Relaxed structures from a DFT study of O on B's site beside an adatom of H in free-standing monolayer h-BN

They can include metastable forms and reference structures, such as a clean host or a free molecule. Learned potentials proposed many of the starting structures, and made any amorphous part.

A slab (B80HN81O, charge +2), relaxed in r2SCAN+rVV10:
163
Lattice="22.4948 0 0 -11.2474 19.4811 0 0 0 16" pbc="T T F"
H 0 0.723 7.017
N 0 1.674 7.343
B -1.236 2.237 7.803
B 1.236 2.237 7.803
N -1.249 3.657 8.02
N 1.249 3.657 8.02
N 2.43 1.449 8.089
N 20.065 1.449 8.09
B 0 4.378 8.052
B 3.707 2.167 8.176
B 18.789 2.167 8.177
N 3.731 3.612 8.178
N 18.764 3.612 8.178
B 4.987 4.33 8.25
B -2.495 4.358 8.159
B 2.495 4.358 8.159
N -2.498 5.794 8.246
N 0 5.806 8.184
N 2.498 5.794 8.245
B 2.427 0.034 8.339
B 4.954 0.004 8.308
B 7.473 0.001 8.323
B 9.989 0.003 8.331
B 12.507 0.003 8.331
B 15.023 0.001 8.324
B 17.542 0.004 8.31
B 20.068 0.034 8.34
N 4.955 1.444 8.262
N 7.474 1.443 8.304
N 9.99 1.443 8.319
N 12.505 1.443 8.319
N 15.021 1.443 8.305
N 17.54 1.444 8.263
B 6.221 2.165 8.281
B 8.736 2.162 8.312
B 11.248 2.159 8.321
B 13.759 2.162 8.312
B 16.275 2.165 8.282
N 6.232 3.605 8.277
N 8.739 3.602 8.319
N 11.248 3.602 8.33
N 13.756 3.602 8.319
N 16.263 3.605 8.278
B 7.488 4.322 8.312
B 9.993 4.322 8.337
B 12.502 4.322 8.337
B 15.008 4.322 8.312
B 17.509 4.33 8.25
N 4.991 5.773 8.296
N 7.492 5.766 8.341
N 15.003 5.766 8.341
N 17.504 5.773 8.296
B -3.748 6.505 8.3
B -1.253 6.521 8.25
B 1.254 6.521 8.25
B 3.748 6.505 8.3
B 6.243 6.492 8.342
B 16.253 6.492 8.342
N -1.25 7.958 8.322
N 1.251 7.958 8.322
B 0 8.677 8.342
N -5.038 18.766 8.333
N -2.517 18.766 8.338
N 0 18.766 8.341
N 2.518 18.766 8.339
N 5.038 18.766 8.334
N 9.995 5.763 8.365
N 12.5 5.763 8.365
B 8.745 6.485 8.373
B 11.248 6.481 8.385
B 13.75 6.485 8.373
N -3.748 7.948 8.352
N 3.749 7.948 8.352
N 6.245 7.934 8.385
N 8.745 7.926 8.414
N 11.248 7.924 8.426
N 13.75 7.926 8.413
N 16.25 7.934 8.385
B 7.496 8.649 8.421
B 9.995 8.644 8.444
B 12.5 8.644 8.443
B 14.999 8.649 8.42
B -5 8.663 8.388
B -2.501 8.675 8.358
B 2.501 8.675 8.358
B 5 8.663 8.388
N -4.999 10.105 8.422
N -2.501 10.116 8.395
N 0 10.118 8.382
N 2.501 10.116 8.395
N 4.999 10.105 8.423
B -3.751 10.831 8.418
B -1.253 10.839 8.397
B 1.253 10.839 8.398
B 3.752 10.831 8.419
N -3.752 12.276 8.431
N -1.251 12.281 8.411
N 1.251 12.281 8.412
N 3.753 12.276 8.432
B -2.502 13 8.419
B 0 13 8.409
B 2.503 13 8.42
N -5.009 14.439 8.443
N -2.506 14.444 8.412
N 0 14.445 8.403
N 2.506 14.444 8.413
N 5.009 14.439 8.444
B -3.759 15.16 8.415
B -1.255 15.164 8.396
B 1.255 15.164 8.397
B 3.759 15.16 8.416
N -6.274 16.604 8.431
N -3.766 16.606 8.388
N -1.255 16.606 8.375
N 1.256 16.606 8.375
N 3.767 16.606 8.389
N 6.275 16.604 8.433
B -7.526 17.318 8.445
B -5.021 17.325 8.383
B -2.51 17.325 8.365
B 0 17.323 8.363
B 2.51 17.325 8.366
B 5.021 17.325 8.384
B 7.526 17.318 8.447
N -7.571 18.769 8.367
N 7.571 18.769 8.368
N 7.496 10.093 8.458
N 9.996 10.086 8.488
N 12.499 10.086 8.487
N 14.999 10.093 8.457
B -6.248 10.821 8.452
B 6.248 10.821 8.453
B 8.747 10.808 8.492
B 11.248 10.801 8.513
B 13.748 10.808 8.491
N 8.746 12.25 8.525
N 13.749 12.25 8.524
N -6.25 12.264 8.472
N 6.25 12.264 8.473
B -5.005 12.994 8.45
B 5.005 12.994 8.452
B 7.5 12.976 8.505
B 14.996 12.976 8.504
N -7.503 14.422 8.503
N 7.503 14.422 8.505
B 8.752 15.129 8.544
B 13.743 15.129 8.543
B -6.259 15.155 8.46
B 6.259 15.155 8.462
N -8.762 16.577 8.516
N 8.762 16.577 8.517
N 11.248 12.245 8.558
B 9.994 12.959 8.563
B 12.501 12.959 8.563
N 9.996 14.402 8.6
N 12.499 14.402 8.599
B 11.248 15.098 8.645
B 10.013 17.25 8.611
B 12.482 17.25 8.61
N -10.04 18.696 8.579
N 10.04 18.696 8.579
N 11.248 16.542 8.701
O 11.248 19.327 8.983

A slab (B80HN81O, charge +2, net moment 2 μB), relaxed in r2SCAN+rVV10:
163
Lattice="22.4948 0 0 -11.2474 19.4811 0 0 0 16" pbc="T T F"
H 0 0.716 7.009
N 0 1.669 7.328
B -1.232 2.233 7.798
B 1.233 2.233 7.798
N -1.248 3.655 8.009
N 1.248 3.655 8.009
B 0 4.379 8.034
N 2.427 1.446 8.107
N 20.068 1.446 8.107
B -2.495 4.356 8.141
B 2.495 4.356 8.141
B 3.707 2.168 8.184
B 18.788 2.168 8.183
N 3.73 3.609 8.164
N 18.765 3.609 8.164
B 4.985 4.329 8.23
B 17.51 4.328 8.23
N -2.497 5.794 8.218
N 0 5.807 8.156
N 2.498 5.794 8.218
B -1.25 6.52 8.222
B 1.251 6.52 8.222
N 4.955 1.444 8.282
N 7.474 1.443 8.323
N 9.99 1.443 8.337
N 12.505 1.443 8.336
N 15.021 1.443 8.322
N 17.541 1.444 8.282
B 6.222 2.163 8.288
B 8.734 2.161 8.319
B 11.248 2.161 8.328
B 13.761 2.161 8.319
B 16.273 2.163 8.288
N 6.232 3.604 8.263
N 8.739 3.602 8.305
N 11.248 3.602 8.316
N 13.756 3.602 8.304
N 16.263 3.604 8.263
B 7.487 4.325 8.291
B 9.995 4.321 8.316
B 12.5 4.321 8.316
B 15.008 4.325 8.291
N 4.991 5.773 8.267
N 7.492 5.766 8.31
N 9.995 5.763 8.334
N 12.5 5.763 8.334
N 15.004 5.766 8.31
N 17.504 5.773 8.267
B -3.747 6.508 8.273
B 3.748 6.508 8.272
B 6.244 6.49 8.312
B 8.743 6.484 8.343
B 13.752 6.484 8.343
B 16.251 6.49 8.313
N -3.748 7.948 8.329
N 3.748 7.948 8.328
N -1.25 7.959 8.298
N 1.251 7.959 8.298
B -2.502 8.674 8.343
B 0 8.681 8.326
B 2.503 8.674 8.342
B 2.433 0.039 8.386
B 4.954 0.006 8.355
B 7.473 0.004 8.365
B 9.991 0.002 8.371
B 12.505 0.002 8.371
B 15.023 0.004 8.364
B 17.541 0.006 8.355
B 20.062 0.039 8.385
B 11.248 6.484 8.355
N 6.245 7.934 8.36
N 8.745 7.926 8.388
N 11.248 7.924 8.4
N 13.75 7.926 8.389
N 16.25 7.934 8.361
B 9.998 8.643 8.424
B 12.498 8.643 8.425
B -4.997 8.662 8.372
B 4.998 8.662 8.37
B 7.496 8.651 8.402
B 15 8.651 8.403
N -4.998 10.105 8.424
N -2.5 10.116 8.397
N 0 10.119 8.385
N 2.501 10.116 8.396
N 4.999 10.105 8.422
B -3.751 10.834 8.432
B -1.25 10.838 8.411
B 1.25 10.838 8.411
B 3.752 10.834 8.43
N -1.251 12.281 8.448
N 1.251 12.281 8.447
N -1.256 16.607 8.443
N 1.256 16.607 8.443
B -2.512 17.325 8.43
B 0 17.326 8.426
B 2.512 17.325 8.429
B 5.019 17.325 8.449
N -7.572 18.771 8.428
N -5.038 18.768 8.389
N -2.517 18.767 8.39
N 0 18.766 8.39
N 2.517 18.767 8.389
N 5.039 18.768 8.388
N 7.572 18.771 8.428
N 7.496 10.093 8.456
N 9.997 10.085 8.485
N 12.499 10.085 8.486
N 14.999 10.093 8.458
B 6.25 10.819 8.463
B 8.745 10.806 8.5
B 11.248 10.801 8.521
B 13.75 10.806 8.501
B 16.245 10.819 8.465
N -6.25 12.264 8.506
N -3.753 12.277 8.468
N 3.753 12.277 8.466
N 6.25 12.264 8.504
B -5.002 12.993 8.496
B -2.504 13 8.466
B 0 13.003 8.455
B 2.505 13 8.464
B 5.003 12.993 8.494
B 7.5 12.976 8.544
B 14.996 12.976 8.546
N -5.009 14.439 8.505
N -2.506 14.444 8.475
N 0 14.445 8.465
N 2.506 14.444 8.473
N 5.009 14.439 8.503
B -6.26 15.155 8.527
B -3.759 15.163 8.481
B -1.252 15.164 8.463
B 1.253 15.164 8.462
B 3.759 15.163 8.48
B 6.261 15.155 8.525
N -6.275 16.606 8.503
N -3.767 16.607 8.458
N 3.767 16.607 8.456
N 6.275 16.606 8.502
B -7.525 17.32 8.514
B -5.019 17.325 8.45
B 7.525 17.32 8.513
N 8.746 12.248 8.553
N 11.248 12.243 8.587
N 13.749 12.248 8.555
B 9.996 12.956 8.601
B 12.499 12.956 8.602
N -7.503 14.423 8.564
N 7.504 14.423 8.563
B 8.751 15.126 8.604
B 13.745 15.126 8.605
N -8.762 16.577 8.583
N 8.762 16.577 8.582
N -10.043 18.695 8.635
N 10.043 18.695 8.635
N 9.996 14.4 8.653
N 12.499 14.4 8.654
B 11.248 15.093 8.699
B 10.014 17.244 8.666
B 12.481 17.244 8.667
N 11.248 16.541 8.754
O 11.247 19.334 8.991

A slab (B80HN81O), relaxed in r2SCAN+rVV10:
163
Lattice="22.4948 0 0 -11.2474 19.4811 0 0 0 16" pbc="T T F"
H 10.688 19.157 7.02
N 9.83 18.661 7.191
B 9.938 17.306 7.625
B 8.709 19.433 7.621
N 8.707 16.574 7.805
B 7.461 17.294 7.829
N 7.46 18.733 7.801
N 20.025 1.381 7.903
B 8.724 15.148 7.936
N 6.219 16.577 7.945
N 11.209 16.651 7.91
B 6.233 19.462 7.932
N 17.505 1.425 7.957
B 18.771 2.124 7.965
B 16.257 2.151 8.023
N 16.26 3.595 8.04
N 18.769 3.571 8.031
B 17.516 4.305 8.037
N 17.51 5.752 8.04
B -3.734 6.469 8.05
B 16.26 6.484 8.04
N -3.743 7.919 8.049
N 16.253 7.931 8.032
B -4.993 8.651 8.038
B 15.003 8.661 8.036
N -5.002 10.099 8.042
N 14.995 10.109 8.034
B -6.252 10.831 8.041
B 13.745 10.839 8.042
N 11.244 12.284 8.041
N 13.737 12.288 8.044
B 9.992 13.003 8.024
B 12.487 13.016 8.041
N 7.48 14.422 8.013
N 9.987 14.447 7.962
N 12.477 14.468 8.039
B 6.228 15.139 8.012
B 11.226 15.193 7.972
B 4.978 17.304 8.011
N 4.983 18.747 8.011
N 15.002 1.436 8.067
B 21.27 2.074 8.134
B 13.755 2.161 8.107
N -1.218 3.542 8.12
N 13.758 3.605 8.097
B -2.472 4.283 8.063
B 12.509 4.33 8.122
B 15.01 4.322 8.064
N -2.482 5.736 8.069
N 12.508 5.775 8.101
N 15.008 5.767 8.054
B -1.242 6.47 8.111
B 11.259 6.5 8.122
B 13.758 6.495 8.067
N -1.248 7.918 8.103
N 11.256 7.944 8.098
N 13.754 7.94 8.051
B -2.497 8.644 8.074
B -0.002 8.645 8.134
B 10.005 8.667 8.116
B 12.504 8.667 8.066
N -2.504 10.091 8.077
N -0.006 10.09 8.127
N 7.501 10.106 8.141
N 10.002 10.111 8.091
N 12.499 10.113 8.053
B -3.754 10.82 8.064
B -1.256 10.814 8.105
B 1.242 10.813 8.146
B 6.246 10.822 8.144
B 8.75 10.831 8.101
B 11.249 10.837 8.062
N -6.261 12.279 8.055
N -3.76 12.266 8.082
N -1.26 12.259 8.116
N 1.239 12.257 8.143
N 3.738 12.258 8.144
N 6.24 12.262 8.113
N 8.745 12.273 8.065
B -7.511 13.012 8.057
B -5.009 12.995 8.082
B -2.51 12.985 8.112
B -0.011 12.98 8.137
B 2.488 12.979 8.141
B 4.987 12.979 8.115
B 7.489 12.985 8.067
N -5.014 14.441 8.117
N -2.512 14.43 8.141
N 2.485 14.421 8.133
N 4.981 14.419 8.079
N -7.521 14.463 8.079
B 1.237 15.145 8.147
B 3.733 15.142 8.098
B -8.774 15.199 8.073
B -6.264 15.17 8.126
N 3.731 16.584 8.081
N -8.788 16.655 8.132
B 2.487 17.31 8.121
B 12.432 17.382 8.143
N 2.492 18.754 8.121
B 3.742 19.473 8.07
B 10 0.002 8.219
N 10.007 1.446 8.223
N 12.503 1.442 8.152
B 11.257 2.167 8.182
N 8.763 3.614 8.248
N 11.259 3.611 8.167
B 0.014 4.3 8.2
B 10.011 4.335 8.195
N 0.007 5.747 8.171
N 7.512 5.781 8.243
N 10.01 5.779 8.169
B 1.254 6.48 8.203
B 6.261 6.501 8.247
B 8.761 6.502 8.19
N 1.249 7.924 8.175
N 3.753 7.936 8.218
N 6.256 7.942 8.208
N 8.757 7.944 8.159
B 2.498 8.651 8.188
B 5.002 8.659 8.201
B 7.505 8.665 8.17
N 2.494 10.093 8.167
N 4.997 10.099 8.172
B 3.743 10.816 8.163
N -0.013 14.424 8.15
B -1.261 15.149 8.16
B -3.761 15.156 8.151
N -6.266 16.613 8.188
N -3.76 16.6 8.195
N -1.259 16.593 8.186
N 1.238 16.589 8.154
B -7.516 17.342 8.215
B -5.008 17.326 8.223
B -2.506 17.318 8.208
B -0.008 17.314 8.179
N -2.498 18.762 8.238
N -0.002 18.758 8.189
B 1.248 19.479 8.157
B 5.014 0.015 8.34
B 7.506 0.006 8.277
N 7.513 1.45 8.3
B 8.762 2.171 8.258
N 1.274 3.605 8.3
N 6.268 3.618 8.34
B 2.52 4.334 8.327
B 5.019 4.341 8.346
B 7.515 4.339 8.278
N 2.51 5.771 8.263
N 5.012 5.78 8.287
B 3.759 6.496 8.259
N -7.488 18.781 8.313
N -4.994 18.768 8.282
N 0.072 1.441 8.398
N 5.023 1.456 8.412
B 1.301 2.178 8.447
B 6.27 2.176 8.353
N 3.772 3.621 8.405
N -9.964 18.822 8.405
B 2.537 0.038 8.454
B 3.783 2.184 8.478
N 2.54 1.467 8.579
O 0.193 0.112 8.98

A slab (B80HN81O, charge +1, net moment 1 μB), relaxed in r2SCAN+rVV10:
163
Lattice="22.4948 0 0 -11.2474 19.4811 0 0 0 16" pbc="T T F"
H 0 0.706 7.016
N 0 1.667 7.307
B -1.232 2.234 7.773
B 1.233 2.234 7.774
N -1.248 3.654 7.983
N 1.248 3.654 7.984
B 0 4.378 8.012
N 2.428 1.446 8.073
N 20.067 1.446 8.072
B 18.788 2.167 8.149
N 3.73 3.609 8.137
N 18.765 3.609 8.136
B -2.494 4.357 8.117
B 2.495 4.357 8.118
N 0 5.806 8.139
N 4.955 1.443 8.243
N 17.54 1.443 8.242
B 3.707 2.167 8.151
N 6.232 3.603 8.232
N 16.263 3.603 8.231
B 4.986 4.329 8.204
B 17.509 4.329 8.203
N -2.497 5.792 8.199
N 2.498 5.792 8.2
N 4.991 5.772 8.246
N 17.504 5.772 8.245
B -1.252 6.52 8.206
B 1.252 6.52 8.206
B 2.43 0.036 8.342
B 4.954 0.005 8.31
B 7.474 0.002 8.321
B 9.99 0.002 8.328
B 12.506 0.002 8.327
B 15.022 0.002 8.32
B 17.541 0.004 8.309
B 20.065 0.036 8.341
N 7.474 1.443 8.282
N 9.99 1.442 8.295
N 12.505 1.442 8.294
N 15.021 1.442 8.281
B 6.222 2.164 8.252
B 8.736 2.161 8.28
B 11.248 2.16 8.287
B 13.76 2.161 8.279
B 16.273 2.164 8.25
N 8.739 3.602 8.27
N 11.248 3.601 8.279
N 13.756 3.602 8.269
B 7.488 4.323 8.261
B 9.994 4.321 8.283
B 12.502 4.321 8.282
B 15.007 4.323 8.26
N 7.492 5.765 8.285
N 9.995 5.763 8.305
N 12.5 5.763 8.304
N 15.004 5.765 8.284
B -3.748 6.506 8.254
B 3.748 6.506 8.255
B 6.244 6.49 8.291
B 8.745 6.484 8.318
B 11.248 6.481 8.327
B 13.751 6.484 8.317
B 16.252 6.49 8.29
N -3.748 7.946 8.313
N 3.749 7.946 8.314
N 6.245 7.933 8.342
N 16.25 7.933 8.341
N -1.25 7.957 8.284
N 1.251 7.957 8.285
B -2.501 8.674 8.328
B 0 8.677 8.312
B 2.501 8.674 8.328
N -5.038 18.766 8.343
N -2.517 18.766 8.345
N 0 18.766 8.347
N 2.518 18.766 8.345
N 5.039 18.766 8.341
N 8.746 7.926 8.366
N 11.248 7.924 8.377
N 13.75 7.926 8.366
B 7.496 8.648 8.383
B 9.996 8.643 8.403
B 12.499 8.643 8.403
B 14.999 8.648 8.382
B -4.999 8.662 8.354
B 5 8.662 8.355
N -4.999 10.104 8.405
N -2.501 10.115 8.381
N 0 10.118 8.369
N 2.501 10.115 8.381
N 4.999 10.104 8.406
N 7.496 10.092 8.438
N 14.999 10.092 8.437
B -6.248 10.818 8.443
B -3.751 10.831 8.412
B -1.251 10.838 8.393
B 1.252 10.838 8.393
B 3.752 10.831 8.412
B 6.249 10.818 8.444
N -3.753 12.276 8.443
N -1.251 12.28 8.425
N 1.252 12.28 8.425
N 3.753 12.276 8.444
B -2.503 12.999 8.439
B 0 13 8.429
B 2.503 12.999 8.439
N -2.506 14.443 8.442
N 0 14.445 8.432
N 2.507 14.443 8.441
B -3.758 15.161 8.445
B -1.253 15.164 8.427
B 1.254 15.164 8.427
B 3.759 15.161 8.444
N -3.767 16.606 8.416
N -1.256 16.607 8.403
N 1.256 16.607 8.403
N 3.767 16.606 8.415
B -5.019 17.325 8.405
B -2.51 17.325 8.387
B 0 17.324 8.384
B 2.51 17.325 8.387
B 5.02 17.325 8.405
N -7.571 18.77 8.379
N 7.572 18.77 8.378
N 9.997 10.085 8.465
N 12.499 10.085 8.465
B 8.747 10.805 8.48
B 11.248 10.799 8.501
B 13.749 10.805 8.48
N 8.747 12.248 8.532
N 13.749 12.248 8.531
N -6.25 12.263 8.481
N 6.25 12.263 8.482
B -5.003 12.992 8.468
B 5.004 12.992 8.468
B 7.499 12.974 8.519
B 14.996 12.974 8.519
N -7.503 14.422 8.531
N -5.009 14.439 8.471
N 5.01 14.439 8.471
N 7.504 14.422 8.531
B -6.259 15.154 8.489
B 6.259 15.154 8.489
N -8.762 16.577 8.541
N -6.275 16.605 8.459
N 6.275 16.605 8.458
N 8.763 16.577 8.54
B -7.525 17.319 8.467
B 7.525 17.319 8.467
N 11.248 12.243 8.565
B 9.995 12.956 8.577
B 12.5 12.956 8.577
N 9.996 14.401 8.625
N 12.499 14.401 8.625
B 8.751 15.126 8.57
B 13.744 15.126 8.57
B 10.014 17.248 8.629
B 12.481 17.248 8.63
N -10.041 18.696 8.591
N 10.042 18.696 8.59
B 11.248 15.096 8.671
N 11.248 16.542 8.726
O 11.248 19.327 8.984

A slab (B80HN81O, charge +2), relaxed in HSE06:
163
Lattice="22.4557 0 0 -11.2278 19.4472 0 0 0 16" pbc="T T F"
H 0 0.753 7.019
N 0 1.687 7.386
B -1.234 2.239 7.863
B 1.234 2.239 7.863
N -1.247 3.652 8.096
N 1.247 3.652 8.095
B 0 4.372 8.129
N 2.422 1.444 8.155
N 20.034 1.444 8.155
B -2.492 4.351 8.24
B 2.492 4.351 8.239
N 4.944 1.44 8.344
N 17.512 1.44 8.345
B 3.699 2.162 8.252
B 18.757 2.162 8.252
N 3.723 3.603 8.257
N 18.732 3.603 8.258
B 4.978 4.321 8.334
B 17.478 4.321 8.335
N -2.494 5.783 8.332
N 0 5.796 8.268
N 2.494 5.783 8.331
B -1.252 6.51 8.337
B 1.252 6.51 8.337
B 2.422 0.034 8.415
B 4.944 0.003 8.398
B 7.459 -0.001 8.416
B 9.971 0.001 8.427
B 12.485 0.001 8.427
B 14.997 0 8.417
B 17.512 0.003 8.398
B 20.034 0.034 8.415
N 7.46 1.439 8.395
N 9.973 1.439 8.413
N 12.483 1.439 8.413
N 14.996 1.439 8.396
B 6.209 2.16 8.368
B 8.72 2.156 8.404
B 11.228 2.153 8.415
B 13.735 2.156 8.405
B 16.247 2.16 8.368
N 6.221 3.596 8.363
N 8.723 3.594 8.41
N 11.228 3.594 8.423
N 13.733 3.594 8.411
N 16.235 3.596 8.364
B 7.474 4.313 8.401
B 9.975 4.313 8.43
B 12.481 4.313 8.43
B 14.982 4.313 8.403
N 4.982 5.761 8.382
N 7.478 5.754 8.431
N 14.977 5.754 8.433
N 17.473 5.761 8.384
B -3.742 6.493 8.389
B 3.742 6.493 8.388
B 6.232 6.478 8.431
B 16.224 6.478 8.433
N -3.742 7.932 8.444
N -1.248 7.943 8.412
N 1.249 7.943 8.411
N 3.742 7.932 8.442
B 0 8.661 8.433
B 2.497 8.659 8.45
N -5.031 18.733 8.427
N -2.514 18.732 8.435
N 0 18.732 8.438
N 2.514 18.733 8.435
N 5.032 18.733 8.427
N 9.978 5.751 8.458
N 12.478 5.751 8.458
B 8.73 6.471 8.466
B 11.228 6.467 8.479
B 13.726 6.471 8.467
N 6.234 7.917 8.477
N 8.73 7.91 8.506
N 11.228 7.908 8.52
N 13.726 7.91 8.508
N 16.222 7.917 8.479
B -4.992 8.647 8.482
B 4.992 8.647 8.48
B 7.483 8.631 8.513
B 9.977 8.626 8.536
B 12.479 8.626 8.537
B 14.973 8.631 8.515
B -2.497 8.659 8.451
N -4.99 10.086 8.518
N -2.496 10.097 8.49
N 0 10.1 8.476
N 2.497 10.097 8.489
N 4.99 10.086 8.516
B -6.237 10.799 8.548
B -3.745 10.811 8.514
B -1.251 10.819 8.493
B 1.251 10.819 8.493
B 3.745 10.811 8.513
B 6.237 10.799 8.546
N -3.746 12.254 8.529
N -1.249 12.258 8.51
N 1.249 12.258 8.509
N 3.746 12.254 8.528
B -4.996 12.97 8.548
B -2.498 12.976 8.518
B 0 12.976 8.508
B 2.498 12.976 8.517
B 4.996 12.97 8.546
N -5.001 14.413 8.541
N -2.502 14.418 8.512
N 0 14.419 8.503
N 2.502 14.418 8.511
N 5.001 14.413 8.54
B -3.753 15.132 8.514
B -1.253 15.137 8.497
B 1.253 15.137 8.496
B 3.753 15.132 8.513
N -6.265 16.575 8.527
N -3.761 16.577 8.487
N -1.254 16.577 8.475
N 1.254 16.577 8.475
N 3.761 16.577 8.486
N 6.265 16.575 8.526
B -7.513 17.286 8.537
B -5.012 17.294 8.479
B -2.506 17.294 8.464
B 0 17.291 8.462
B 2.506 17.294 8.464
B 5.013 17.294 8.479
B 7.513 17.286 8.536
N -7.562 18.737 8.457
N 7.562 18.737 8.457
N 7.483 10.073 8.55
N 9.979 10.066 8.579
N 12.477 10.066 8.58
N 14.973 10.073 8.552
B 8.732 10.785 8.583
B 11.228 10.777 8.603
B 13.724 10.785 8.584
N -6.239 12.241 8.568
N 6.239 12.241 8.566
N 8.731 12.225 8.613
N 11.228 12.22 8.643
N 13.725 12.225 8.614
B 7.486 12.95 8.595
B 9.976 12.931 8.647
B 12.48 12.931 8.647
B 14.97 12.95 8.596
N -7.49 14.395 8.595
N 7.49 14.395 8.594
B -6.248 15.126 8.556
B 6.248 15.126 8.555
B 8.736 15.098 8.627
B 13.72 15.098 8.627
N -8.747 16.546 8.6
N 8.747 16.546 8.599
N 9.978 14.374 8.677
N 12.478 14.374 8.677
B 11.228 15.064 8.713
B 9.996 17.213 8.676
B 12.46 17.213 8.676
N -10.036 18.66 8.651
N 10.036 18.66 8.651
N 11.228 16.508 8.754
O 11.228 19.292 8.981

A slab (B80HN81O, charge +1, net moment 1 μB), relaxed in HSE06:
163
Lattice="22.4557 0 0 -11.2278 19.4472 0 0 0 16" pbc="T T F"
H 0 0.758 7.018
N 0 1.697 7.371
B -1.227 2.243 7.874
B 1.227 2.243 7.874
N -1.245 3.651 8.123
N 1.245 3.651 8.123
N 2.418 1.442 8.183
N 20.038 1.442 8.183
B 0 4.376 8.157
B 3.702 2.166 8.277
B 18.754 2.166 8.277
N 3.722 3.602 8.277
N 18.733 3.602 8.277
B -2.49 4.351 8.265
B 2.491 4.351 8.264
N 0 5.798 8.295
N 4.943 1.44 8.378
N 7.46 1.44 8.424
N 9.972 1.439 8.439
N 12.484 1.439 8.438
N 14.996 1.44 8.423
N 17.512 1.44 8.377
B 6.212 2.16 8.393
B 8.72 2.156 8.427
B 11.228 2.155 8.436
B 13.735 2.156 8.427
B 16.244 2.16 8.392
N 6.22 3.596 8.381
N 8.723 3.594 8.426
N 11.228 3.593 8.438
N 13.733 3.594 8.426
N 16.236 3.596 8.382
B 4.978 4.322 8.355
B 7.476 4.315 8.419
B 9.977 4.311 8.446
B 12.479 4.311 8.446
B 14.98 4.315 8.42
B 17.478 4.322 8.356
N -2.493 5.782 8.359
N 2.493 5.782 8.357
N 4.982 5.76 8.406
N 17.474 5.76 8.408
B -3.742 6.495 8.418
B -1.249 6.511 8.366
B 1.249 6.511 8.365
B 3.742 6.495 8.415
N -1.248 7.944 8.446
N 1.248 7.944 8.444
B 2.436 0.046 8.47
B 4.947 0.007 8.453
B 7.461 0.003 8.46
B 9.973 0.001 8.464
B 12.483 0.001 8.463
B 14.994 0.003 8.458
B 17.509 0.007 8.451
B 20.02 0.046 8.469
N 9.978 5.75 8.477
N 12.478 5.75 8.478
N 7.478 5.753 8.451
N 14.978 5.753 8.453
B 6.233 6.477 8.456
B 8.729 6.469 8.489
B 11.228 6.467 8.503
B 13.727 6.469 8.491
B 16.223 6.477 8.46
N -3.742 7.931 8.479
N 3.742 7.931 8.475
N 6.234 7.916 8.509
N 8.73 7.908 8.539
N 13.726 7.908 8.543
N 16.222 7.916 8.514
B -4.99 8.645 8.522
B 4.99 8.645 8.517
B -2.497 8.659 8.49
B 0 8.664 8.47
B 2.497 8.659 8.486
N -2.497 10.097 8.538
N 0 10.102 8.522
N 2.497 10.097 8.534
B -1.249 10.82 8.544
B 1.249 10.82 8.542
N -1.254 16.578 8.532
N 1.254 16.578 8.531
N 3.762 16.578 8.549
B -5.009 17.295 8.546
B -2.506 17.295 8.521
B 0 17.294 8.513
B 2.506 17.295 8.519
B 5.01 17.295 8.543
N -7.564 18.74 8.528
N -5.032 18.734 8.485
N -2.514 18.733 8.481
N 0 18.733 8.479
N 2.514 18.733 8.479
N 5.032 18.734 8.482
N 7.564 18.74 8.526
N 11.228 7.906 8.553
B 7.483 8.63 8.551
B 9.979 8.622 8.575
B 12.477 8.622 8.577
B 14.973 8.63 8.555
N -4.99 10.085 8.569
N 4.99 10.085 8.563
N 7.483 10.071 8.599
N 9.979 10.063 8.628
N 12.477 10.063 8.63
N 14.973 10.071 8.604
B -3.745 10.812 8.568
B 3.745 10.812 8.563
B 6.238 10.797 8.598
B 8.73 10.78 8.635
B 13.726 10.78 8.639
B 16.218 10.797 8.604
N -6.239 12.24 8.631
N 6.239 12.24 8.626
N -3.747 12.255 8.591
N -1.25 12.26 8.567
N 1.25 12.26 8.566
N 3.747 12.255 8.587
B -4.994 12.968 8.614
B -2.498 12.977 8.58
B 0 12.979 8.567
B 2.499 12.977 8.577
B 4.995 12.968 8.609
N -5.002 14.414 8.612
N -2.503 14.419 8.577
N 0 14.42 8.564
N 2.503 14.419 8.574
N 5.002 14.414 8.607
B -6.248 15.127 8.628
B -3.751 15.135 8.582
B -1.251 15.138 8.558
B 1.251 15.138 8.557
B 3.751 15.135 8.579
B 6.248 15.127 8.624
N -6.267 16.577 8.6
N -3.762 16.578 8.553
N 6.267 16.577 8.596
B -7.509 17.289 8.607
B 7.51 17.289 8.604
B 11.228 10.773 8.655
N 8.73 12.223 8.671
N 11.228 12.217 8.699
N 13.725 12.223 8.675
B 7.485 12.947 8.656
B 9.977 12.924 8.702
B 12.478 12.924 8.704
B 14.971 12.947 8.66
N -7.491 14.395 8.665
N 7.491 14.395 8.661
N 9.978 14.37 8.73
N 12.478 14.37 8.732
B 8.734 15.092 8.687
B 13.722 15.092 8.69
N -8.748 16.546 8.664
N 8.748 16.546 8.662
B 9.997 17.199 8.724
B 12.458 17.199 8.725
N -10.043 18.658 8.715
N 10.043 18.658 8.714
B 11.228 15.052 8.759
N 11.228 16.503 8.79
O 11.228 19.285 8.982
